Relaxed structures from a DFT study of the reaction BH3(g) → BH2* + H* (dissociative adsorption) at the two atoms of one dimer (bare Si and bare Si) on clean Si(001)-2×1, calculated in a cell of four dimers

They can include metastable forms and reference structures, such as a clean host or a free molecule. Learned potentials proposed many of the starting structures, and made any amorphous part.

A slab (BH19Si56), relaxed in r2SCAN+rVV10 with the first 32 atoms held:
76
Lattice="10.8716 0 0 0 10.8716 0 0 0 25" pbc="T T F"
H 1.917 0.801 6
H 7.353 0.801 6
H 0.801 1.917 6
H 6.237 1.917 6
H 4.635 3.519 6
H 10.07 3.519 6
H 3.519 4.635 6
H 8.955 4.635 6
H 1.917 6.237 6
H 7.353 6.237 6
H 0.801 7.353 6
H 6.237 7.353 6
H 4.635 8.955 6
H 10.07 8.955 6
H 3.519 10.07 6
H 8.955 10.07 6
Si 2.718 0 6.968
Si 8.154 0 6.968
Si 0 2.718 6.968
Si 5.436 2.718 6.968
Si 2.718 5.436 6.968
Si 8.154 5.436 6.968
Si 0 8.154 6.968
Si 5.436 8.154 6.968
Si 4.077 1.359 8.327
Si 9.513 1.359 8.327
Si 1.359 4.077 8.327
Si 6.795 4.077 8.327
Si 4.077 6.795 8.327
Si 9.513 6.795 8.327
Si 1.359 9.513 8.327
Si 6.795 9.513 8.327
Si 5.45 0.019 9.679
Si 8.113 2.677 9.679
Si 2.763 2.763 9.687
Si 0.019 5.45 9.679
Si 5.422 5.422 9.687
Si 2.677 8.113 9.679
Si 8.191 8.191 9.686
Si 10.86 10.86 9.689
Si 1.381 1.381 10.948
Si 9.502 4.058 10.932
Si 4.057 9.502 10.931
Si 6.808 6.81 10.952
Si 6.774 1.348 11.133
Si 1.348 6.773 11.133
Si 9.527 9.527 11.139
Si 4.096 4.096 11.152
Si 10.869 2.719 12.271
Si 8.148 5.407 12.252
Si 5.407 8.148 12.252
Si 2.719 10.869 12.27
Si 8.153 0.01 12.536
Si 0.009 8.153 12.536
Si 5.444 2.718 12.56
Si 2.718 5.445 12.56
Si 3.924 1.361 13.809
Si 9.507 1.509 13.803
Si 1.364 3.924 13.809
Si 6.968 4.082 13.793
Si 9.419 6.729 13.765
Si 4.081 6.97 13.794
Si 6.729 9.419 13.765
Si 1.509 9.508 13.803
Si 0.696 0.696 14.528
Si 10.167 4.672 14.557
Si 4.672 10.164 14.557
Si 5.993 5.994 14.746
Si 7.654 7.654 14.998
Si 2.266 2.265 15.254
Si 8.576 3.131 15.278
Si 3.129 8.574 15.281
H 5.878 5.876 16.347
B 6.847 6.854 16.679
H 7.586 6.126 17.277
H 6.113 7.597 17.263

A slab (BH19Si56), relaxed in r2SCAN+rVV10 with the first 32 atoms held:
76
Lattice="10.8716 0 0 0 10.8716 0 0 0 25" pbc="T T F"
H 1.917 0.801 6
H 7.353 0.801 6
H 0.801 1.917 6
H 6.237 1.917 6
H 4.635 3.519 6
H 10.07 3.519 6
H 3.519 4.635 6
H 8.955 4.635 6
H 1.917 6.237 6
H 7.353 6.237 6
H 0.801 7.353 6
H 6.237 7.353 6
H 4.635 8.955 6
H 10.07 8.955 6
H 3.519 10.07 6
H 8.955 10.07 6
Si 2.718 0 6.968
Si 8.154 0 6.968
Si 0 2.718 6.968
Si 5.436 2.718 6.968
Si 2.718 5.436 6.968
Si 8.154 5.436 6.968
Si 0 8.154 6.968
Si 5.436 8.154 6.968
Si 4.077 1.359 8.327
Si 9.513 1.359 8.327
Si 1.359 4.077 8.327
Si 6.795 4.077 8.327
Si 4.077 6.795 8.327
Si 9.513 6.795 8.327
Si 1.359 9.513 8.327
Si 6.795 9.513 8.327
Si 5.452 0.021 9.679
Si 8.116 2.681 9.679
Si 2.763 2.763 9.687
Si 5.418 5.418 9.688
Si 0.021 5.452 9.679
Si 2.681 8.116 9.679
Si 8.185 8.186 9.686
Si 10.861 10.861 9.689
Si 1.381 1.381 10.949
Si 9.505 4.06 10.934
Si 4.06 9.505 10.934
Si 6.803 6.804 10.955
Si 6.772 1.356 11.132
Si 1.356 6.772 11.132
Si 9.524 9.524 11.133
Si 4.093 4.093 11.155
Si 10.87 2.72 12.272
Si 8.133 5.391 12.257
Si 5.391 8.134 12.256
Si 2.719 10.87 12.272
Si 8.159 0.018 12.525
Si 0.018 8.158 12.525
Si 5.447 2.722 12.565
Si 2.722 5.448 12.566
Si 9.456 6.701 13.747
Si 6.702 9.456 13.747
Si 3.92 1.366 13.812
Si 9.508 1.51 13.803
Si 1.367 3.92 13.813
Si 6.934 4.112 13.814
Si 4.112 6.936 13.815
Si 1.509 9.508 13.802
Si 0.696 0.697 14.524
Si 10.16 4.636 14.558
Si 4.636 10.158 14.558
Si 7.495 7.495 14.741
Si 5.85 5.851 14.981
Si 2.266 2.265 15.264
Si 8.551 3.121 15.269
Si 3.119 8.552 15.27
H 7.656 7.656 16.33
B 6.678 6.677 16.662
H 7.423 5.951 17.253
H 5.953 7.422 17.256
